Relaxed structures from a DFT study of the etch step *TaCl + *Cl → TaCl2(g) (the Ta is an adatom, and takes Cl from the terrace) on Ta(110) with 3.3 Cl per nm² on its terrace

They can include metastable forms and reference structures, such as a clean host or a free molecule. Learned potentials proposed many of the starting structures, and made any amorphous part.

A slab (5 Cl and 65 Ta atoms), relaxed in r2SCAN+rVV10 with the first 32 atoms held:
70
Lattice="11.4097 0 0 -3.8032 10.7572 0 0 0 22.5" pbc="T T F"
Ta 0.951 1.345 6
Ta 3.803 1.345 6
Ta 6.656 1.345 6
Ta 9.508 1.345 6
Ta 0 4.034 6
Ta 2.852 4.034 6
Ta 5.705 4.034 6
Ta 8.557 4.034 6
Ta -0.951 6.723 6
Ta 1.902 6.723 6
Ta 4.754 6.723 6
Ta 7.606 6.723 6
Ta -1.902 9.412 6
Ta 0.951 9.412 6
Ta 3.803 9.412 6
Ta 6.656 9.412 6
Ta 0 0 8.329
Ta 2.852 0 8.329
Ta 5.705 0 8.329
Ta 8.557 0 8.329
Ta -0.951 2.689 8.329
Ta 1.902 2.689 8.329
Ta 4.754 2.689 8.329
Ta 7.606 2.689 8.329
Ta -1.902 5.379 8.329
Ta 0.951 5.379 8.329
Ta 3.803 5.379 8.329
Ta 6.656 5.379 8.329
Ta -2.852 8.068 8.329
Ta 0 8.068 8.329
Ta 2.852 8.068 8.329
Ta 5.705 8.068 8.329
Ta 0.955 1.343 10.622
Ta 3.821 1.334 10.633
Ta 6.657 1.347 10.623
Ta 9.505 1.353 10.627
Ta 0.005 4.035 10.647
Ta 2.872 4.014 10.589
Ta 5.709 4.021 10.648
Ta 4.759 6.723 10.616
Ta 7.602 6.72 10.638
Ta -1.887 9.414 10.642
Ta 3.803 9.407 10.645
Ta 8.552 4.032 10.685
Ta -0.951 6.721 10.661
Ta 1.906 6.717 10.656
Ta 0.963 9.414 10.685
Ta 6.662 9.417 10.682
Ta -0.94 2.672 12.824
Ta 3.863 5.422 12.83
Ta 8.533 8.079 12.81
Ta 8.575 0.018 12.888
Ta 1.899 2.631 12.861
Ta 6.676 5.395 12.914
Ta 2.862 8.061 12.912
Ta -0.933 10.754 12.867
Ta 5.821 0.036 12.951
Ta 0.065 0.075 12.964
Ta 7.608 2.593 12.951
Ta 1.035 5.304 12.975
Ta -1.927 5.449 13.01
Ta 5.639 7.994 12.955
Ta -0.074 8.063 12.992
Ta 4.758 2.65 13.07
Ta 2.908 4.043 14.849
Cl 8.089 4.259 14.809
Cl 1.361 9.193 14.793
Cl 6.32 9.647 14.758
Cl -0.362 6.273 14.867
Cl 4.776 2.762 15.658

A slab (5 Cl and 65 Ta atoms), relaxed in r2SCAN+rVV10 with the first 32 atoms held:
70
Lattice="11.4097 0 0 -3.8032 10.7572 0 0 0 22.5" pbc="T T F"
Ta 0.951 1.345 6
Ta 3.803 1.345 6
Ta 6.656 1.345 6
Ta 9.508 1.345 6
Ta 0 4.034 6
Ta 2.852 4.034 6
Ta 5.705 4.034 6
Ta 8.557 4.034 6
Ta -0.951 6.723 6
Ta 1.902 6.723 6
Ta 4.754 6.723 6
Ta 7.606 6.723 6
Ta -1.902 9.412 6
Ta 0.951 9.412 6
Ta 3.803 9.412 6
Ta 6.656 9.412 6
Ta 0 0 8.329
Ta 2.852 0 8.329
Ta 5.705 0 8.329
Ta 8.557 0 8.329
Ta -0.951 2.689 8.329
Ta 1.902 2.689 8.329
Ta 4.754 2.689 8.329
Ta 7.606 2.689 8.329
Ta -1.902 5.379 8.329
Ta 0.951 5.379 8.329
Ta 3.803 5.379 8.329
Ta 6.656 5.379 8.329
Ta -2.852 8.068 8.329
Ta 0 8.068 8.329
Ta 2.852 8.068 8.329
Ta 5.705 8.068 8.329
Ta 3.808 1.346 10.613
Ta 0.947 1.352 10.644
Ta 2.849 4.046 10.637
Ta 5.689 4.045 10.588
Ta -0.957 6.724 10.642
Ta 1.895 6.728 10.623
Ta 4.742 6.722 10.637
Ta 7.607 6.719 10.613
Ta 0.947 9.418 10.641
Ta 6.648 9.414 10.644
Ta 6.661 1.345 10.653
Ta 9.501 1.349 10.656
Ta 0.002 4.042 10.685
Ta 8.559 4.029 10.653
Ta -1.908 9.417 10.674
Ta 3.796 9.408 10.685
Ta 4.706 2.65 12.845
Ta 6.678 5.437 12.845
Ta 5.692 0.004 12.864
Ta 2.919 0.093 12.943
Ta 1.889 2.697 12.894
Ta 9.501 5.391 12.867
Ta 0.934 5.506 12.948
Ta 2.728 8.042 12.949
Ta 8.492 7.974 12.943
Ta -0.021 8.083 12.885
Ta 5.694 8.077 12.894
Ta -3.789 10.747 12.859
Ta 8.628 0.003 13.005
Ta 10.478 2.621 13.003
Ta 7.531 2.742 12.99
Ta 3.789 5.388 13.04
Cl -2.132 9.576 14.733
Cl 0.437 3.831 14.796
Ta 5.648 4.074 14.846
Cl 4.145 9.064 14.797
Cl 8.923 1.758 14.884
Cl 3.796 5.387 15.638

A slab (5 Cl and 65 Ta atoms), relaxed in r2SCAN+rVV10 with the first 32 atoms held:
70
Lattice="11.4097 0 0 -3.8032 10.7572 0 0 0 22.5" pbc="T T F"
Ta 0.951 1.345 6
Ta 3.803 1.345 6
Ta 6.656 1.345 6
Ta 9.508 1.345 6
Ta 0 4.034 6
Ta 2.852 4.034 6
Ta 5.705 4.034 6
Ta 8.557 4.034 6
Ta -0.951 6.723 6
Ta 1.902 6.723 6
Ta 4.754 6.723 6
Ta 7.606 6.723 6
Ta -1.902 9.412 6
Ta 0.951 9.412 6
Ta 3.803 9.412 6
Ta 6.656 9.412 6
Ta 0 0 8.329
Ta 2.852 0 8.329
Ta 5.705 0 8.329
Ta 8.557 0 8.329
Ta -0.951 2.689 8.329
Ta 1.902 2.689 8.329
Ta 4.754 2.689 8.329
Ta 7.606 2.689 8.329
Ta -1.902 5.379 8.329
Ta 0.951 5.379 8.329
Ta 3.803 5.379 8.329
Ta 6.656 5.379 8.329
Ta -2.852 8.068 8.329
Ta 0 8.068 8.329
Ta 2.852 8.068 8.329
Ta 5.705 8.068 8.329
Ta 3.805 1.337 10.624
Ta 6.654 1.35 10.649
Ta 0.953 1.353 10.629
Ta 2.845 4.042 10.64
Ta 5.682 4.05 10.588
Ta 8.552 4.034 10.649
Ta -0.946 6.717 10.636
Ta 1.903 6.722 10.629
Ta 4.744 6.727 10.64
Ta 7.613 6.724 10.624
Ta 0.959 9.41 10.636
Ta 6.649 9.408 10.629
Ta 9.505 1.347 10.663
Ta 0.002 4.038 10.688
Ta -1.901 9.413 10.688
Ta 3.801 9.409 10.689
Ta 5.711 0 12.832
Ta 4.7 2.651 12.845
Ta -1.901 5.374 12.834
Ta 6.674 5.442 12.845
Ta -3.788 10.747 12.767
Ta 1.889 2.665 12.909
Ta 0.004 8.065 12.908
Ta 5.724 8.086 12.909
Ta 8.611 0.006 13.024
Ta 2.908 0.068 12.973
Ta 10.472 2.637 13.024
Ta 7.53 2.743 12.987
Ta 3.801 5.38 13.031
Ta 0.946 5.489 12.954
Ta 2.746 8.036 12.955
Ta 8.512 7.994 12.973
Cl 0.488 3.8 14.81
Ta 5.643 4.077 14.845
Cl 4.189 9.029 14.81
Cl -1.525 9.147 14.779
Cl 8.925 1.757 14.89
Cl 3.792 5.388 15.636

A slab (3 Cl and 64 Ta atoms), relaxed in r2SCAN+rVV10 with the first 32 atoms held:
67
Lattice="11.4097 0 0 -3.8032 10.7572 0 0 0 22.5" pbc="T T F"
Ta 0.951 1.345 6
Ta 3.803 1.345 6
Ta 6.656 1.345 6
Ta 9.508 1.345 6
Ta 0 4.034 6
Ta 2.852 4.034 6
Ta 5.705 4.034 6
Ta 8.557 4.034 6
Ta -0.951 6.723 6
Ta 1.902 6.723 6
Ta 4.754 6.723 6
Ta 7.606 6.723 6
Ta -1.902 9.412 6
Ta 0.951 9.412 6
Ta 3.803 9.412 6
Ta 6.656 9.412 6
Ta 0 0 8.329
Ta 2.852 0 8.329
Ta 5.705 0 8.329
Ta 8.557 0 8.329
Ta -0.951 2.689 8.329
Ta 1.902 2.689 8.329
Ta 4.754 2.689 8.329
Ta 7.606 2.689 8.329
Ta -1.902 5.379 8.329
Ta 0.951 5.379 8.329
Ta 3.803 5.379 8.329
Ta 6.656 5.379 8.329
Ta -2.852 8.068 8.329
Ta 0 8.068 8.329
Ta 2.852 8.068 8.329
Ta 5.705 8.068 8.329
Ta 6.653 1.339 10.633
Ta 9.504 1.348 10.6
Ta 3.815 1.351 10.622
Ta 2.853 4.027 10.633
Ta 8.562 4.039 10.633
Ta 1.91 6.717 10.604
Ta 4.761 6.725 10.633
Ta 7.604 6.711 10.622
Ta 0.956 1.343 10.656
Ta 0.003 4.032 10.691
Ta 5.708 4.032 10.665
Ta -0.947 6.718 10.656
Ta -1.895 9.408 10.69
Ta 0.957 9.41 10.657
Ta 3.807 9.411 10.69
Ta 6.659 9.409 10.656
Ta 3.843 5.351 12.832
Ta 5.701 0.01 12.869
Ta 11.407 0.002 12.854
Ta 2.926 0.088 12.939
Ta 8.625 0.095 12.936
Ta 4.735 2.646 12.902
Ta 10.393 2.593 12.935
Ta 1.94 2.675 12.905
Ta 7.601 2.693 12.852
Ta 6.69 5.411 12.902
Ta 9.497 5.378 12.87
Ta 1.023 5.473 12.938
Ta 0.026 8.049 12.906
Ta 2.786 7.968 12.938
Ta 5.73 8.037 12.905
Ta 8.499 7.969 12.939
Cl 0.25 3.854 14.721
Cl 4.056 9.237 14.721
Cl -1.686 9.26 14.726

A slab (3 Cl and 64 Ta atoms), relaxed in r2SCAN+rVV10 with the first 32 atoms held:
67
Lattice="11.4097 0 0 -3.8032 10.7572 0 0 0 22.5" pbc="T T F"
Ta 0.951 1.345 6
Ta 3.803 1.345 6
Ta 6.656 1.345 6
Ta 9.508 1.345 6
Ta 0 4.034 6
Ta 2.852 4.034 6
Ta 5.705 4.034 6
Ta 8.557 4.034 6
Ta -0.951 6.723 6
Ta 1.902 6.723 6
Ta 4.754 6.723 6
Ta 7.606 6.723 6
Ta -1.902 9.412 6
Ta 0.951 9.412 6
Ta 3.803 9.412 6
Ta 6.656 9.412 6
Ta 0 0 8.329
Ta 2.852 0 8.329
Ta 5.705 0 8.329
Ta 8.557 0 8.329
Ta -0.951 2.689 8.329
Ta 1.902 2.689 8.329
Ta 4.754 2.689 8.329
Ta 7.606 2.689 8.329
Ta -1.902 5.379 8.329
Ta 0.951 5.379 8.329
Ta 3.803 5.379 8.329
Ta 6.656 5.379 8.329
Ta -2.852 8.068 8.329
Ta 0 8.068 8.329
Ta 2.852 8.068 8.329
Ta 5.705 8.068 8.329
Ta 9.501 1.343 10.632
Ta 0.942 1.351 10.601
Ta 6.658 1.358 10.62
Ta -0.001 4.041 10.633
Ta 5.7 4.029 10.633
Ta -0.962 6.716 10.62
Ta 4.759 6.72 10.599
Ta 7.609 6.729 10.633
Ta 3.799 1.349 10.657
Ta 2.85 4.036 10.69
Ta 8.554 4.036 10.669
Ta 1.897 6.724 10.656
Ta -1.907 9.415 10.657
Ta 0.945 9.416 10.689
Ta 3.8 9.416 10.656
Ta 6.653 9.415 10.69
Ta 10.418 2.717 12.832
Ta 6.663 5.374 12.849
Ta 2.829 0.016 12.902
Ta 8.535 0.032 12.903
Ta 0.066 0.102 12.937
Ta 5.766 0.102 12.938
Ta 1.827 2.593 12.937
Ta 4.763 2.689 12.874
Ta 7.568 2.653 12.907
Ta -1.881 5.425 12.907
Ta 0.913 5.389 12.904
Ta 3.87 5.477 12.935
Ta -0.076 7.976 12.937
Ta 5.635 7.972 12.935
Ta -2.849 8.059 12.874
Ta 2.853 8.067 12.861
Cl 2.626 4.196 14.719
Cl 0.789 9.526 14.723
Cl 6.425 9.573 14.719

A slab (3 Cl and 64 Ta atoms), relaxed in r2SCAN+rVV10 with the first 32 atoms held:
67
Lattice="11.4097 0 0 -3.8032 10.7572 0 0 0 22.5" pbc="T T F"
Ta 0.951 1.345 6
Ta 3.803 1.345 6
Ta 6.656 1.345 6
Ta 9.508 1.345 6
Ta 0 4.034 6
Ta 2.852 4.034 6
Ta 5.705 4.034 6
Ta 8.557 4.034 6
Ta -0.951 6.723 6
Ta 1.902 6.723 6
Ta 4.754 6.723 6
Ta 7.606 6.723 6
Ta -1.902 9.412 6
Ta 0.951 9.412 6
Ta 3.803 9.412 6
Ta 6.656 9.412 6
Ta 0 0 8.329
Ta 2.852 0 8.329
Ta 5.705 0 8.329
Ta 8.557 0 8.329
Ta -0.951 2.689 8.329
Ta 1.902 2.689 8.329
Ta 4.754 2.689 8.329
Ta 7.606 2.689 8.329
Ta -1.902 5.379 8.329
Ta 0.951 5.379 8.329
Ta 3.803 5.379 8.329
Ta 6.656 5.379 8.329
Ta -2.852 8.068 8.329
Ta 0 8.068 8.329
Ta 2.852 8.068 8.329
Ta 5.705 8.068 8.329
Ta 0.959 1.346 10.635
Ta 3.798 1.334 10.622
Ta 9.518 1.339 10.601
Ta -0.953 6.718 10.629
Ta 1.897 6.727 10.6
Ta 7.614 6.732 10.62
Ta 0.949 9.419 10.632
Ta 6.651 9.408 10.632
Ta 6.656 1.343 10.662
Ta 0.006 4.031 10.69
Ta 2.857 4.03 10.659
Ta 5.709 4.033 10.689
Ta 8.565 4.032 10.654
Ta 4.754 6.725 10.655
Ta -1.903 9.412 10.668
Ta 3.801 9.413 10.689
Ta -0.019 8.078 12.839
Ta -3.779 10.733 12.842
Ta 2.882 0.039 12.905
Ta 8.628 0.096 12.934
Ta 4.691 2.589 12.936
Ta 10.397 2.588 12.936
Ta 1.92 2.666 12.906
Ta 7.631 2.685 12.892
Ta 3.794 5.392 12.871
Ta 9.497 5.398 12.868
Ta 1.022 5.471 12.936
Ta 6.726 5.47 12.936
Ta 2.784 7.971 12.935
Ta 8.529 8.027 12.903
Ta 5.737 8.054 12.879
Ta 1.881 10.751 12.899
Cl 0.228 3.875 14.721
Cl 5.897 3.896 14.723
Cl 3.589 9.567 14.72

A molecule (2 Cl and 1 Ta atoms, net moment 3 μB), relaxed in r2SCAN+rVV10:
3
pbc="F F F"
Ta 0.008 0.004 0.013
Cl -1.589 1.571 0.457
Cl 1.581 -1.575 -0.47

A slab (5 Cl and 65 Ta atoms), relaxed in r2SCAN+rVV10 with the first 32 atoms held:
70
Lattice="11.4097 0 0 -3.8032 10.7572 0 0 0 22.5" pbc="T T F"
Ta 0.951 1.345 6
Ta 3.803 1.345 6
Ta 6.656 1.345 6
Ta 9.508 1.345 6
Ta 0 4.034 6
Ta 2.852 4.034 6
Ta 5.705 4.034 6
Ta 8.557 4.034 6
Ta -0.951 6.723 6
Ta 1.902 6.723 6
Ta 4.754 6.723 6
Ta 7.606 6.723 6
Ta -1.902 9.412 6
Ta 0.951 9.412 6
Ta 3.803 9.412 6
Ta 6.656 9.412 6
Ta 0 0 8.329
Ta 2.852 0 8.329
Ta 5.705 0 8.329
Ta 8.557 0 8.329
Ta -0.951 2.689 8.329
Ta 1.902 2.689 8.329
Ta 4.754 2.689 8.329
Ta 7.606 2.689 8.329
Ta -1.902 5.379 8.329
Ta 0.951 5.379 8.329
Ta 3.803 5.379 8.329
Ta 6.656 5.379 8.329
Ta -2.852 8.068 8.329
Ta 0 8.068 8.329
Ta 2.852 8.068 8.329
Ta 5.705 8.068 8.329
Ta 9.504 1.348 10.626
Ta 0.948 1.352 10.647
Ta 3.8 1.352 10.615
Ta 6.658 1.35 10.646
Ta 2.854 4.047 10.646
Ta 5.708 4.032 10.599
Ta 8.553 4.03 10.646
Ta -0.953 6.726 10.647
Ta 1.903 6.722 10.625
Ta 4.742 6.718 10.646
Ta 7.599 6.724 10.615
Ta 0.948 9.414 10.647
Ta 6.648 9.413 10.647
Ta -0.005 4.037 10.692
Ta -1.908 9.417 10.676
Ta 3.798 9.416 10.692
Ta 1.883 2.722 12.83
Ta 4.725 2.659 12.848
Ta 6.675 5.416 12.848
Ta 5.668 8.074 12.829
Ta 5.684 0.016 12.9
Ta 8.676 0.04 12.95
Ta 10.46 2.564 12.949
Ta 9.486 5.393 12.901
Ta -0.031 8.09 12.861
Ta -3.786 10.745 12.914
Ta 2.92 0.102 12.953
Ta 0.943 5.491 12.951
Ta 2.744 8.037 12.951
Ta 8.484 7.971 12.952
Ta 7.593 2.699 13.054
Ta 3.769 5.403 13.123
Cl -2.114 9.562 14.742
Cl -0.367 4.25 14.755
Cl 3.476 9.687 14.755
Ta 5.734 4.013 14.935
Cl 7.615 2.685 15.62
Cl 3.863 5.336 15.666

A slab (5 Cl and 65 Ta atoms), relaxed in r2SCAN+rVV10 with the first 32 atoms held:
70
Lattice="11.4097 0 0 -3.8032 10.7572 0 0 0 22.5" pbc="T T F"
Ta 0.951 1.345 6
Ta 3.803 1.345 6
Ta 6.656 1.345 6
Ta 9.508 1.345 6
Ta 0 4.034 6
Ta 2.852 4.034 6
Ta 5.705 4.034 6
Ta 8.557 4.034 6
Ta -0.951 6.723 6
Ta 1.902 6.723 6
Ta 4.754 6.723 6
Ta 7.606 6.723 6
Ta -1.902 9.412 6
Ta 0.951 9.412 6
Ta 3.803 9.412 6
Ta 6.656 9.412 6
Ta 0 0 8.329
Ta 2.852 0 8.329
Ta 5.705 0 8.329
Ta 8.557 0 8.329
Ta -0.951 2.689 8.329
Ta 1.902 2.689 8.329
Ta 4.754 2.689 8.329
Ta 7.606 2.689 8.329
Ta -1.902 5.379 8.329
Ta 0.951 5.379 8.329
Ta 3.803 5.379 8.329
Ta 6.656 5.379 8.329
Ta -2.852 8.068 8.329
Ta 0 8.068 8.329
Ta 2.852 8.068 8.329
Ta 5.705 8.068 8.329
Ta 3.804 1.342 10.609
Ta 9.506 1.349 10.626
Ta 5.711 4.034 10.599
Ta 8.561 4.025 10.639
Ta -0.946 6.717 10.648
Ta 1.907 6.724 10.624
Ta 4.748 6.718 10.638
Ta 7.604 6.715 10.616
Ta 0.948 9.415 10.648
Ta 6.648 9.413 10.646
Ta 0.954 1.344 10.652
Ta 6.663 1.352 10.655
Ta 0.006 4.029 10.692
Ta 2.861 4.043 10.653
Ta -1.905 9.408 10.675
Ta 3.798 9.415 10.692
Ta 4.727 2.641 12.826
Ta 9.502 5.365 12.85
Ta 5.691 8.057 12.829
Ta 8.672 0.04 12.946
Ta 2.922 0.098 12.949
Ta 1.905 2.7 12.89
Ta 6.679 5.399 12.864
Ta 0.955 5.499 12.943
Ta -0.027 8.082 12.878
Ta -3.784 10.729 12.901
Ta 1.897 10.753 12.901
Ta 10.474 2.564 12.951
Ta 2.739 8.037 12.954
Ta 8.491 7.963 12.952
Ta 7.634 2.704 13.086
Ta 3.808 5.406 13.09
Cl -2.098 9.547 14.741
Cl 0.33 3.84 14.758
Cl 3.499 9.67 14.759
Ta 5.683 3.99 14.933
Cl 7.554 2.658 15.641
Cl 3.804 5.309 15.642
